Relaxed point defects in Mg2AgGaSe4 (Pmn21)

Each is one defect in a periodic cell, named by the atoms that it adds and removes. Nearby atoms may have rearranged, and its site needn't be the most stable one. Unless it was free, the lattice is the bulk crystal's, which may come from another functional.

One Se vacancy (Ag6Ga6Mg12Se23, charge +2), relaxed in r2SCAN+rVV10:
47
Lattice="0 7.0758 -6.8007 8.4231 0 -6.8007 -8.4231 -7.0758 -6.8007" pbc="T T T"
Se -0.134 -1.06 -17.837
Ga -0.626 0.967 -16.803
Se 0.008 -5.822 -14.582
Se -0.035 1.343 -14.585
Se -2.217 -2.361 -14.453
Se 2.167 -2.253 -14.432
Se 4.222 1.036 -14.355
Se 6.152 4.702 -14.362
Se -4.092 1.03 -14.304
Mg -2.128 -4.8 -13.712
Ga -4.203 -1.281 -13.652
Ag -0.078 -1.116 -13.562
Mg 2.152 2.303 -13.631
Mg -2.11 2.408 -13.524
Se 4.213 -1.565 -11.252
Se -4.252 -1.344 -11.244
Se -1.977 -4.608 -11.129
Se 2.077 2.277 -11.065
Se 4.203 5.798 -11.114
Se 6.377 2.209 -11.031
Se -1.903 2.452 -10.996
Se -0.029 -0.976 -10.948
Ag -4.11 -5.898 -10.162
Mg -2.112 -2.215 -10.156
Mg -6.406 -2.129 -10.177
Ag 4.192 0.865 -10.197
Ga 0.036 1.328 -10.215
Mg 6.257 4.621 -10.211
Mg 2.105 4.697 -10.176
Ag -3.654 0.832 -10.059
Mg 2.169 -1.413 -9.858
Mg -6.161 -4.746 -8.009
Se 0.065 1.362 -7.797
Se -2.228 -2.296 -7.634
Se 4.189 0.991 -7.55
Se 2.248 4.685 -7.606
Se 2.217 -2.334 -7.541
Ag 0.006 5.839 -6.906
Ga -4.225 -1.251 -6.835
Ag -0.022 -1.075 -6.78
Mg -2.089 2.262 -6.797
Ga 4.211 -1.266 -6.704
Mg 2.167 2.297 -6.676
Se 0.038 -1.08 -4.15
Se 1.962 2.397 -4.052
Ga -0.068 1.174 -3.381
Mg -2.056 -2.225 -3.287

One Se vacancy (Ag6Ga6Mg12Se23, charge -2), loosely relaxed in r2SCAN+rVV10:
47
Lattice="0 7.0758 -6.8007 8.4231 0 -6.8007 -8.4231 -7.0758 -6.8007" pbc="T T T"
Se 0.008 -1.304 -18.024
Ga 0.05 0.914 -16.693
Se 0.031 -5.71 -14.615
Se 6.138 4.713 -14.463
Se 2.05 -2.163 -14.45
Se -2.028 -2.134 -14.41
Se 4.07 1.066 -14.258
Se -4.081 1.161 -14.288
Ag -0.03 0.092 -14.17
Ga -4.096 -1.153 -13.61
Mg -2.059 -4.632 -13.546
Mg 1.676 2.132 -13.53
Mg -1.708 2.165 -13.526
Se 4.168 -1.378 -11.223
Se -4.185 -1.328 -11.193
Se 4.233 5.729 -11.195
Se 1.948 -4.772 -11.065
Se -1.899 -4.786 -11.026
Se 0 -1.041 -11.043
Se 6.397 2.257 -11.023
Se -2.012 2.294 -10.939
Se 1.982 2.319 -10.943
Ag -4.1 -5.924 -10.152
Mg -6.347 -2.361 -10.249
Mg -2.043 -2.377 -10.222
Mg 2.023 -2.394 -10.206
Ga -0.015 1.193 -10.171
Mg 2.114 4.749 -10.198
Mg 6.384 4.717 -10.21
Ag 4.176 1.037 -10.132
Ag -4.308 1.152 -10.123
Se -0.027 1.294 -7.742
Se 2.376 4.742 -7.653
Se 2.167 -2.454 -7.596
Se -2.276 -2.446 -7.628
Se 4.258 1.061 -7.495
Ag 0.033 5.894 -7.025
Ga -4.273 -1.272 -6.856
Mg -6.254 -4.636 -6.785
Ga 4.157 -1.281 -6.812
Ag -0.061 -1.219 -6.787
Mg -2.198 2.286 -6.807
Mg 2.129 2.32 -6.805
Se 2.029 2.249 -4.234
Se -0.013 -1.08 -4.109
Mg -2.142 -2.347 -3.417
Ga -0.001 1.244 -3.413

One Se vacancy (Ag6Ga6Mg12Se23, charge +1, atomic moments summing to 0.5 μB), relaxed in r2SCAN+rVV10:
47
Lattice="0 7.0758 -6.8007 8.4231 0 -6.8007 -8.4231 -7.0758 -6.8007" pbc="T T T"
Se -0.104 -1.035 -17.799
Ga 0.107 1.316 -17.102
Se -0.042 -5.838 -14.593
Se -0.001 1.331 -14.638
Se 2.155 -2.27 -14.489
Se -2.221 -2.334 -14.434
Se 6.14 4.71 -14.375
Se 4.192 1.044 -14.313
Se -4.143 1.059 -14.223
Mg -2.13 -4.751 -13.611
Ga -4.208 -1.267 -13.634
Ag -0.057 -1.076 -13.568
Mg 2.072 2.276 -13.583
Mg -2.051 2.376 -13.616
Se 4.184 -1.576 -11.276
Se -4.261 -1.331 -11.227
Se -1.979 -4.711 -11.07
Se 4.186 5.791 -11.098
Se 2.065 2.271 -11.01
Se 6.336 2.26 -11.005
Se -1.922 2.413 -11.044
Se -0.045 -0.996 -10.938
Mg -6.438 -2.184 -10.259
Mg -2.133 -2.323 -10.228
Ag 4.196 0.826 -10.177
Ga 0.011 1.311 -10.203
Mg 2.083 4.705 -10.171
Mg 6.303 4.719 -10.191
Ag -4.092 -5.921 -10.066
Ag -3.721 0.875 -10.025
Mg 2.142 -1.506 -9.861
Mg -6.209 -4.768 -8.036
Se 0.025 1.363 -7.78
Se -2.242 -2.298 -7.675
Se 2.244 4.693 -7.606
Se 2.217 -2.336 -7.508
Se 4.199 1.008 -7.534
Ga -4.246 -1.274 -6.877
Ag -0.046 -1.09 -6.779
Mg -2.122 2.281 -6.769
Ag -0.005 5.831 -6.814
Ga 4.21 -1.249 -6.684
Mg 2.151 2.297 -6.694
Se -0.01 -1.092 -4.143
Se 1.949 2.332 -4.063
Ga -0.121 1.178 -3.388
Mg -2.096 -2.278 -3.308

One Se vacancy (Ag6Ga6Mg12Se23, charge -1, atomic moments summing to 0.5 μB), loosely relaxed in r2SCAN+rVV10:
47
Lattice="0 7.0758 -6.8007 8.4231 0 -6.8007 -8.4231 -7.0758 -6.8007" pbc="T T T"
Se 0.01 -1.168 -17.853
Ga 0.026 1.054 -16.682
Se 0.02 -5.741 -14.589
Se 6.161 4.704 -14.452
Se -2.06 -2.153 -14.384
Se 2.071 -2.173 -14.407
Se 4.146 1.02 -14.306
Se -4.149 1.127 -14.298
Ag -0.013 0.04 -14.219
Ga -4.146 -1.19 -13.609
Mg -1.827 2.135 -13.605
Mg 1.835 2.107 -13.616
Mg -2.063 -4.67 -13.533
Se 4.192 -1.374 -11.213
Se -4.196 -1.344 -11.194
Se 4.226 5.733 -11.193
Se 0.003 -1.016 -11.131
Se -1.907 -4.787 -10.974
Se 1.935 -4.77 -10.991
Se -1.985 2.299 -11.016
Se 1.971 2.319 -11.024
Se 6.412 2.282 -11.01
Ag -4.155 -5.931 -10.162
Mg -6.336 -2.354 -10.2
Mg -2.03 -2.334 -10.244
Mg 2.023 -2.34 -10.222
Ag -4.262 1.14 -10.171
Ag 4.163 1.067 -10.153
Ga -0.008 1.199 -10.2
Mg 2.102 4.741 -10.208
Mg 6.361 4.727 -10.178
Se -0.016 1.28 -7.779
Se -2.248 -2.46 -7.655
Se 2.178 -2.449 -7.623
Se 2.315 4.732 -7.645
Se 4.255 1.036 -7.506
Ag 0.013 5.895 -6.883
Ga -4.237 -1.3 -6.836
Ga 4.174 -1.299 -6.806
Ag -0.051 -1.213 -6.785
Mg -2.161 2.281 -6.79
Mg 2.129 2.298 -6.805
Mg -6.301 -4.661 -6.748
Se 1.999 2.284 -4.233
Se -0.009 -1.072 -4.12
Mg -2.117 -2.354 -3.414
Ga -0.003 1.236 -3.395

One Mg vacancy (Ag6Ga6Mg11Se24, charge -2), relaxed in r2SCAN+rVV10:
47
Lattice="0 7.0758 -6.8007 8.4231 0 -6.8007 -8.4231 -7.0758 -6.8007" pbc="T T T"
Se 0.025 -1.072 -17.721
Ga 0.052 1.267 -17.01
Se 0.157 -5.608 -14.589
Se -0.036 1.31 -14.582
Se -2.225 -2.337 -14.41
Se 4.226 1.068 -14.361
Se 6.233 4.775 -14.445
Se -4.373 1.099 -14.221
Ag 0.151 -1.213 -13.677
Mg -2.226 2.261 -13.651
Mg -2.002 -4.794 -13.609
Ga -4.188 -1.161 -13.613
Mg 2.105 2.311 -13.639
Se 1.893 -4.753 -11.218
Se -4.206 -1.349 -11.182
Se 4.216 -1.31 -11.224
Se 4.219 5.752 -11.207
Se 1.962 2.345 -11.059
Se -2.012 -4.807 -11.017
Se 0.011 -1.07 -10.964
Se -2.021 2.292 -11.038
Se 6.441 2.335 -11.047
Mg 2.105 -2.428 -10.278
Mg -2.091 -2.363 -10.22
Ag 4.198 1.139 -10.186
Ag -4.412 1.174 -10.231
Ga -0.025 1.224 -10.239
Mg 2.093 4.768 -10.176
Mg 6.349 4.764 -10.168
Mg -6.31 -2.356 -10.103
Ag -4.239 -5.959 -10.01
Se 0.01 1.329 -7.82
Se 2.248 -2.329 -7.672
Se -6.123 -2.518 -7.579
Se -2.217 -2.337 -7.644
Se 2.241 4.745 -7.623
Se 4.253 1.065 -7.533
Ga -4.271 -1.273 -6.873
Ga 4.229 -1.241 -6.822
Ag -0.003 -1.144 -6.785
Mg -2.109 2.336 -6.808
Mg 2.141 2.333 -6.792
Ag 0.033 6.127 -6.795
Se 1.974 2.309 -4.256
Se -0.005 -1.054 -4.134
Mg -2.105 -2.341 -3.431
Ga -0.01 1.25 -3.314

One Mg vacancy (Ag6Ga6Mg11Se24, charge -1, atomic moments summing to 0.7 μB), relaxed in r2SCAN+rVV10:
47
Lattice="0 7.0758 -6.8007 8.4231 0 -6.8007 -8.4231 -7.0758 -6.8007" pbc="T T T"
Se 0.03 -1.07 -17.73
Ga 0.069 1.267 -17.029
Se 0.171 -5.6 -14.59
Se 0 1.297 -14.596
Se 2.225 -2.447 -14.382
Se -2.229 -2.32 -14.406
Se 4.222 1.033 -14.367
Se 6.23 4.778 -14.435
Se -4.325 1.107 -14.276
Mg -2.018 -4.802 -13.605
Ga -4.22 -1.164 -13.6
Ag 0.08 -1.167 -13.638
Mg -2.182 2.261 -13.618
Mg 2.128 2.308 -13.615
Se 1.92 -4.767 -11.25
Se -4.208 -1.321 -11.179
Se 4.213 -1.322 -11.214
Se 4.217 5.748 -11.209
Se -2.003 -4.805 -11.013
Se 0.018 -1.079 -10.951
Se -2.01 2.286 -11.026
Se 1.967 2.342 -11.045
Se 6.438 2.338 -11.036
Mg 2.113 -2.441 -10.258
Mg -2.088 -2.36 -10.221
Ag 4.199 1.138 -10.191
Ag -4.39 1.198 -10.224
Ga -0.011 1.222 -10.224
Mg 2.091 4.77 -10.184
Mg 6.344 4.768 -10.174
Ag -4.265 -5.97 -10.067
Mg -6.308 -2.372 -10.15
Se 0.004 1.317 -7.812
Se 2.246 -2.339 -7.661
Se -2.221 -2.359 -7.643
Se 2.224 4.766 -7.623
Se 4.247 1.068 -7.54
Ga -4.246 -1.298 -6.84
Ag 0.001 -1.151 -6.777
Ga 4.222 -1.235 -6.823
Mg -2.114 2.327 -6.803
Mg 2.131 2.332 -6.811
Ag 0.024 6.126 -6.795
Se 1.972 2.306 -4.269
Se -0.009 -1.053 -4.13
Mg -2.102 -2.344 -3.418
Ga -0.016 1.245 -3.329

One Ga vacancy (Ag6Ga5Mg12Se24, charge -3), relaxed in r2SCAN+rVV10:
47
Lattice="0 7.0758 -6.8007 8.4231 0 -6.8007 -8.4231 -7.0758 -6.8007" pbc="T T T"
Se 0.014 -1.017 -17.652
Se -0.013 1.377 -14.709
Se 0.001 -5.767 -14.59
Se 2.215 -2.326 -14.459
Se 6.199 4.762 -14.461
Se -2.214 -2.32 -14.446
Se -4.196 1.061 -14.361
Se 4.211 1.064 -14.352
Ga -4.172 -1.22 -13.594
Mg -2.013 2.248 -13.612
Mg 1.999 2.241 -13.635
Mg -2.106 -4.71 -13.476
Ag 0.011 -0.912 -13.543
Se -4.224 -1.271 -11.188
Se 4.221 -1.296 -11.22
Se 4.236 5.727 -11.195
Se 1.851 -4.756 -11.06
Se -1.896 -4.787 -11.037
Se -1.987 2.31 -11.007
Se 1.978 2.336 -11.034
Se 6.42 2.3 -11.04
Se -0.001 -1.082 -10.881
Mg -2.148 -2.465 -10.283
Mg 2.122 -2.456 -10.276
Mg -6.414 -2.303 -10.266
Ag -4.383 1.288 -10.261
Ag -4.089 -5.838 -10.246
Ag 4.187 1.135 -10.159
Ga -0.004 1.214 -10.218
Mg 2.116 4.754 -10.196
Mg 6.454 4.779 -10.236
Se 0.004 1.334 -7.787
Se -2.25 -2.347 -7.657
Se 2.252 -2.352 -7.648
Se 2.252 4.746 -7.637
Se 4.231 1.052 -7.53
Ga -4.225 -1.255 -6.851
Ga 4.202 -1.255 -6.797
Ag -0.008 -1.177 -6.81
Mg -2.135 2.331 -6.807
Mg 2.137 2.33 -6.782
Mg -6.265 -4.728 -6.696
Ag 0.01 5.898 -6.595
Se 1.998 2.285 -4.229
Se 0.007 -1.06 -4.136
Mg -2.107 -2.333 -3.429
Ga -0.004 1.26 -3.371

One Ga vacancy (Ag6Ga5Mg12Se24, charge -2, atomic moments summing to 0.7 μB), relaxed in r2SCAN+rVV10:
47
Lattice="0 7.0758 -6.8007 8.4231 0 -6.8007 -8.4231 -7.0758 -6.8007" pbc="T T T"
Se -0.026 -1.003 -17.724
Se -0.034 1.362 -14.786
Se 0.029 -5.751 -14.602
Se 6.203 4.76 -14.458
Se -2.207 -2.333 -14.422
Se 2.204 -2.311 -14.424
Se -4.186 1.053 -14.35
Se 4.202 1.065 -14.366
Mg 1.977 2.228 -13.651
Ga -4.176 -1.23 -13.593
Ag -0.011 -0.904 -13.558
Mg -2.003 2.234 -13.594
Mg -2.079 -4.752 -13.516
Se -4.184 -1.293 -11.179
Se 4.227 -1.302 -11.209
Se 4.22 5.731 -11.201
Se -1.985 -4.795 -11.02
Se 1.802 -4.816 -11.049
Se -1.974 2.3 -10.997
Se 1.977 2.328 -11.046
Se 6.431 2.321 -11.034
Se 0.04 -1.092 -10.903
Mg 2.149 -2.495 -10.27
Ag -4.377 1.277 -10.283
Ag -4.182 -5.888 -10.229
Mg -2.072 -2.422 -10.218
Mg -6.396 -2.208 -10.207
Ag 4.196 1.138 -10.162
Ga 0.015 1.202 -10.199
Mg 2.104 4.745 -10.198
Mg 6.409 4.789 -10.208
Se 0.008 1.329 -7.777
Se 2.247 -2.368 -7.655
Se -2.247 -2.358 -7.626
Se 2.252 4.746 -7.633
Se 4.233 1.048 -7.522
Ga 4.199 -1.266 -6.811
Ga -4.221 -1.24 -6.832
Ag 0.003 -1.178 -6.817
Mg -2.138 2.328 -6.806
Mg 2.141 2.329 -6.778
Mg -6.25 -4.736 -6.693
Ag 0.018 5.936 -6.677
Se 1.993 2.383 -4.214
Se 0.021 -1.037 -4.145
Mg -2.085 -2.326 -3.43
Ga 0.009 1.273 -3.386

One interstitial Se atom (Ag6Ga6Mg12Se25, charge -2), loosely relaxed in r2SCAN+rVV10:
49
Lattice="0 7.0758 -6.8007 8.4231 0 -6.8007 -8.4231 -7.0758 -6.8007" pbc="T T T"
Se -0.159 -1.064 -17.743
Ga -0.291 1.201 -16.871
Se 0.078 -5.73 -14.605
Se 6.206 4.705 -14.62
Se 2.185 -2.262 -14.519
Se -4.217 0.917 -14.517
Se -0.162 1.317 -14.473
Se -2.234 -2.402 -14.415
Se 4.211 0.979 -14.401
Mg 2.125 2.256 -13.696
Ga -4.234 -1.285 -13.645
Mg -2.032 -4.807 -13.531
Ag -0.012 -1.153 -13.521
Mg -2.287 2.382 -13.451
Se 4.165 5.635 -11.299
Se -4.212 -1.282 -11.239
Se 6.572 2.422 -11.193
Se 2.071 2.404 -11.1
Se 1.62 -4.898 -10.958
Se -2.186 -4.714 -10.985
Se 4.257 -0.606 -11.028
Se 0.222 -1.199 -10.896
Se -1.675 2.134 -10.891
Mg 2.464 -2.441 -10.433
Ag -4.347 -6.09 -10.325
Mg -6.389 -2.205 -10.239
Mg -2.033 -2.241 -10.235
Ga 0.277 1.097 -10.158
Ag -4.278 1.231 -10.233
Mg 6.252 4.712 -10.167
Mg 2.014 4.771 -10.201
Ag 4.354 1.762 -9.957
Se 2.287 -2.401 -7.798
Se -2.162 -2.263 -7.703
Se 0.127 1.22 -7.741
Se 2.181 4.697 -7.627
Se 4.275 1.037 -7.435
Mg -2.106 2.257 -6.994
Ga 4.24 -1.347 -6.92
Ag -0.084 5.956 -6.796
Mg -6.161 -4.694 -6.711
Ag 0.11 -1.269 -6.747
Mg 2.167 2.294 -6.741
Ga -4.195 -1.378 -6.592
Se -4.222 -3.627 -5.268
Se 1.959 2.394 -4.205
Se -0.084 -1.07 -4.113
Mg -2.367 -2.405 -3.668
Ga -0.011 1.239 -3.417

One interstitial Se atom (Ag6Ga6Mg12Se25, charge -1, atomic moments summing to 0.7 μB), relaxed in r2SCAN+rVV10:
49
Lattice="0 7.0758 -6.8007 8.4231 0 -6.8007 -8.4231 -7.0758 -6.8007" pbc="T T T"
Se -0.152 -1.122 -17.737
Ga -0.32 1.131 -16.877
Se 0.091 -5.692 -14.602
Se 6.204 4.756 -14.6
Se 2.219 -2.238 -14.477
Se 4.22 1.14 -14.524
Se -0.195 1.333 -14.486
Se -2.251 -2.394 -14.424
Se -4.22 0.986 -14.41
Mg 2.071 2.28 -13.717
Ga -4.236 -1.268 -13.631
Mg -2.046 -4.809 -13.544
Ag -0.036 -1.136 -13.547
Mg -2.285 2.425 -13.403
Se 4.158 5.633 -11.269
Se -4.213 -1.3 -11.223
Se 4.214 -0.694 -11.236
Se 6.578 2.356 -11.204
Se 2.098 2.316 -11.112
Se -2.197 -4.761 -10.988
Se 1.596 -4.939 -10.949
Se 0.16 -1.236 -10.914
Se -1.603 2.169 -10.891
Mg 2.348 -2.473 -10.383
Ag -4.213 1.242 -10.37
Ag -4.34 -6.115 -10.214
Mg -2.068 -2.306 -10.217
Mg -6.379 -2.246 -10.221
Ga 0.294 1.034 -10.153
Mg 2.024 4.704 -10.198
Mg 6.246 4.664 -10.182
Ag 4.377 1.64 -10.023
Se 2.261 -2.373 -7.775
Se 0.151 1.213 -7.75
Se -2.214 -2.247 -7.669
Se 2.187 4.71 -7.624
Se 4.275 1.02 -7.485
Mg -2.044 2.31 -7.011
Ga 4.222 -1.338 -6.882
Ga -4.202 -1.123 -6.844
Ag -0.058 5.997 -6.791
Mg -6.178 -4.652 -6.66
Ag 0.075 -1.248 -6.725
Mg 2.19 2.302 -6.744
Se -4.209 -3.613 -5.013
Se 1.996 2.368 -4.202
Se -0.051 -1.084 -4.098
Mg -2.293 -2.366 -3.617
Ga 0.028 1.227 -3.406

One interstitial Ag atom (Ag7Ga6Mg12Se24, charge +1), relaxed in r2SCAN+rVV10:
49
Lattice="0 7.0758 -6.8007 8.4231 0 -6.8007 -8.4231 -7.0758 -6.8007" pbc="T T T"
Se 0.005 -1.078 -17.777
Ga 0.003 1.183 -17.031
Se 0.01 -5.714 -14.623
Se 0.011 1.397 -14.645
Se 6.213 4.761 -14.451
Se -2.193 -2.381 -14.443
Se 2.232 -2.364 -14.441
Se -4.083 0.993 -14.423
Se 4.21 1.042 -14.365
Mg -2.235 -4.87 -13.711
Ga -4.182 -1.282 -13.633
Ag 0.022 -0.983 -13.643
Mg 2.145 2.306 -13.585
Mg -2.096 2.35 -13.59
Ag 0.002 -3.436 -12.471
Se -4.206 -1.32 -11.23
Se 4.209 -1.347 -11.221
Se 4.245 5.739 -11.222
Se -1.98 -4.758 -11.081
Se 1.99 -4.759 -11.096
Se 6.427 2.306 -11.052
Se -1.98 2.359 -11.042
Se 1.982 2.353 -11.04
Se 0.007 -1.023 -10.913
Ag -4.297 -5.968 -10.252
Mg -6.322 -2.314 -10.217
Mg -2.114 -2.296 -10.185
Mg 2.118 -2.31 -10.164
Ag -4.159 1.108 -10.19
Ag 4.183 1.111 -10.244
Ga -0.001 1.312 -10.2
Mg 6.343 4.724 -10.22
Mg 2.113 4.781 -10.218
Se -0.029 1.305 -7.808
Se 2.248 4.748 -7.655
Se 2.23 -2.364 -7.622
Se -2.24 -2.325 -7.647
Se 4.122 0.995 -7.603
Mg -6.162 -4.862 -6.921
Ga 4.215 -1.278 -6.823
Ga -4.212 -1.242 -6.814
Ag 0.004 -1.157 -6.799
Mg -2.128 2.332 -6.819
Mg 2.082 2.323 -6.831
Ag 0.025 5.971 -6.829
Se 1.965 2.358 -4.27
Se 0.02 -1.043 -4.157
Mg -2.079 -2.284 -3.408
Ga -0.004 1.247 -3.446

One interstitial Mg atom (Ag6Ga6Mg13Se24, charge +2), relaxed in r2SCAN+rVV10:
49
Lattice="0 7.0758 -6.8007 8.4231 0 -6.8007 -8.4231 -7.0758 -6.8007" pbc="T T T"
Se 0.001 -1.079 -17.764
Ga 0.004 1.181 -17.061
Se 0.024 1.439 -14.686
Se 0.034 -5.683 -14.528
Se -3.958 0.895 -14.481
Se -2.123 -2.466 -14.366
Se 2.184 -2.423 -14.367
Se 4.19 1 -14.351
Se 6.216 4.728 -14.399
Ag 0.018 -0.905 -13.655
Ga -4.145 -1.341 -13.577
Mg -2.071 2.327 -13.548
Mg 2.147 2.264 -13.544
Mg 0.01 -3.409 -12.613
Se -1.896 -4.679 -11.192
Se 1.913 -4.682 -11.203
Se 4.23 -1.372 -11.173
Se -4.228 -1.28 -11.181
Se 4.256 5.722 -11.176
Se 0.005 -1.124 -10.953
Se -1.989 2.319 -11.007
Se 1.953 2.311 -11.005
Se 6.425 2.289 -10.993
Ag -4.262 -5.954 -10.312
Mg -6.337 -2.302 -10.169
Ag 4.168 1.095 -10.235
Ag -4.227 1.167 -10.174
Ga -0.02 1.254 -10.174
Mg 2.128 4.744 -10.179
Mg 6.356 4.712 -10.179
Mg -2.16 -2.281 -10.122
Mg 2.154 -2.303 -10.083
Se -0.06 1.224 -7.786
Se -2.266 -2.355 -7.6
Se 2.199 -2.411 -7.558
Se 4.019 0.91 -7.598
Se 2.285 4.71 -7.614
Mg -6.016 -4.971 -6.997
Mg 6.091 2.074 -6.99
Ga -4.23 -1.268 -6.756
Ga 4.199 -1.348 -6.777
Mg -2.143 2.286 -6.778
Mg 2.027 2.289 -6.784
Ag 0.047 5.93 -6.818
Ag -0.018 -1.201 -6.694
Se 1.97 2.37 -4.215
Se 0.035 -1.043 -4.06
Mg -2.059 -2.317 -3.356
Ga 0.004 1.257 -3.39

One interstitial Mg atom (Ag6Ga6Mg13Se24, charge +1, atomic moments summing to 0.6 μB), loosely relaxed in r2SCAN+rVV10:
49
Lattice="0 7.0758 -6.8007 8.4231 0 -6.8007 -8.4231 -7.0758 -6.8007" pbc="T T T"
Se 0.009 -1.105 -17.736
Ga 0.001 1.166 -17.058
Se 0.028 1.47 -14.695
Se 0.049 -5.674 -14.51
Se -3.944 0.887 -14.466
Se -2.158 -2.484 -14.387
Se 2.217 -2.439 -14.374
Se 4.198 1.01 -14.356
Se 6.199 4.751 -14.401
Ag 0.005 -0.903 -13.766
Ga -4.147 -1.346 -13.565
Mg 2.169 2.316 -13.554
Mg -2.067 2.358 -13.524
Mg 0.011 -3.437 -12.606
Se -1.953 -4.785 -11.186
Se 1.951 -4.765 -11.199
Se -4.195 -1.33 -11.175
Se 4.22 -1.324 -11.175
Se 4.243 5.727 -11.207
Se 0.002 -1.289 -11.111
Se -2.026 2.34 -11.01
Se 1.997 2.406 -11.048
Se 6.421 2.305 -10.939
Ag -4.256 -5.987 -10.295
Mg -2.11 -2.358 -10.16
Mg -6.31 -2.313 -10.155
Mg 2.136 -2.343 -10.16
Ag -4.203 1.137 -10.179
Ag 4.124 1.147 -10.246
Mg 6.327 4.726 -10.18
Mg 2.131 4.762 -10.176
Ga 0.016 1.196 -10.129
Se 2.179 -2.369 -7.62
Se -2.248 -2.335 -7.621
Se 4.005 0.947 -7.604
Se -0.075 1.321 -7.638
Se 2.278 4.727 -7.6
Mg -5.994 -4.976 -6.975
Mg 6.097 2.059 -6.982
Ga -4.215 -1.256 -6.759
Ga 4.173 -1.317 -6.812
Ag 0.029 5.927 -6.795
Ag -0.012 -1.133 -6.681
Mg -2.166 2.321 -6.715
Mg 2.022 2.318 -6.735
Se 1.994 2.361 -4.169
Se 0.018 -1.038 -4.03
Mg -2.089 -2.341 -3.372
Ga 0.008 1.263 -3.384

One interstitial Ga atom (Ag6Ga7Mg12Se24, charge +3), relaxed in r2SCAN+rVV10:
49
Lattice="0 7.0758 -6.8007 8.4231 0 -6.8007 -8.4231 -7.0758 -6.8007" pbc="T T T"
Se 0 -1.047 -17.811
Ga 0.019 1.136 -16.947
Se 0.057 1.148 -14.557
Se 0.048 -5.553 -14.498
Se -3.944 0.973 -14.492
Se -2.22 -2.465 -14.405
Se 6.234 4.793 -14.402
Se 4.234 1.06 -14.326
Ga -4.18 -1.266 -13.631
Ag 0.049 -1.311 -13.611
Mg -2 2.353 -13.586
Mg 2.148 2.266 -13.542
Ga -0.002 -3.51 -12.404
Se 1.867 -4.595 -11.165
Se 4.246 -1.349 -11.188
Se -4.239 -1.202 -11.231
Se 4.28 5.773 -11.193
Se -1.845 -4.603 -11.144
Se -1.942 2.431 -11.052
Se 6.415 2.327 -11.003
Se 2.018 2.363 -11.008
Se 0.007 -1.058 -10.917
Ag -4.469 -5.995 -10.253
Mg -6.324 -2.229 -10.204
Ag 4.198 1.095 -10.224
Ga 0.016 1.386 -10.2
Mg 6.362 4.741 -10.207
Mg 2.153 4.799 -10.191
Mg -2.186 -2.141 -10.1
Ag -3.966 1.113 -10.09
Mg 2.172 -2.174 -10.044
Se -0.049 1.257 -7.824
Se -6.091 -2.386 -7.628
Se -2.175 -2.31 -7.596
Se 4.015 0.936 -7.6
Se 2.247 4.78 -7.629
Se 2.189 -2.404 -7.542
Mg -5.987 -4.894 -6.975
Mg 6.076 2.097 -6.974
Ag 0.04 6.052 -6.872
Ga 4.198 -1.32 -6.789
Ga -4.144 -1.212 -6.763
Mg 2.028 2.341 -6.835
Mg -2.095 2.356 -6.788
Ag 0.034 -1.116 -6.643
Se 1.949 2.466 -4.267
Se 0.065 -0.957 -4.023
Ga 0.008 1.352 -3.41
Mg -2.037 -2.225 -3.349

One interstitial Ga atom (Ag6Ga7Mg12Se24, charge +1), relaxed in r2SCAN+rVV10:
49
Lattice="0 7.0758 -6.8007 8.4231 0 -6.8007 -8.4231 -7.0758 -6.8007" pbc="T T T"
Se 0.008 -1.074 -17.753
Ga 0.006 1.211 -17.075
Se 0.026 1.469 -14.691
Se 0.024 -5.787 -14.622
Se -2.243 -2.36 -14.464
Se 6.191 4.751 -14.453
Se 2.257 -2.315 -14.437
Se -4.087 1.002 -14.406
Se 4.238 1.057 -14.331
Mg -2.214 -4.877 -13.724
Ag -0.04 -0.885 -13.674
Ga -4.219 -1.27 -13.621
Mg -2.085 2.345 -13.581
Mg 2.159 2.315 -13.587
Ga 0.01 -3.331 -12.607
Se -4.204 -1.331 -11.223
Se 4.237 -1.343 -11.214
Se 4.218 5.707 -11.243
Se -2.025 -4.799 -11.087
Se 2.039 -4.785 -11.096
Se -1.995 2.322 -11.03
Se 1.975 2.345 -11.039
Se 6.436 2.313 -11.018
Se 0.011 -1.035 -10.94
Ag -4.288 -6.022 -10.234
Mg -6.319 -2.315 -10.206
Mg -2.12 -2.333 -10.192
Mg 2.146 -2.328 -10.183
Ag 4.183 1.118 -10.248
Ga -0.002 1.305 -10.178
Mg 6.329 4.746 -10.232
Mg 2.099 4.767 -10.207
Ag -4.174 1.085 -10.145
Se -0.021 1.319 -7.786
Se -2.222 -2.33 -7.652
Se 2.22 -2.359 -7.644
Se 4.124 1.009 -7.603
Se 2.225 4.747 -7.643
Mg -6.162 -4.843 -6.929
Ga 4.197 -1.269 -6.843
Ga -4.173 -1.229 -6.806
Ag 0.012 -1.151 -6.807
Mg -2.113 2.343 -6.779
Mg 2.091 2.328 -6.796
Ag -0.011 5.912 -6.79
Se 0.015 -1.056 -4.17
Se 1.982 2.345 -4.235
Mg -2.068 -2.316 -3.406
Ga 0.003 1.229 -3.441
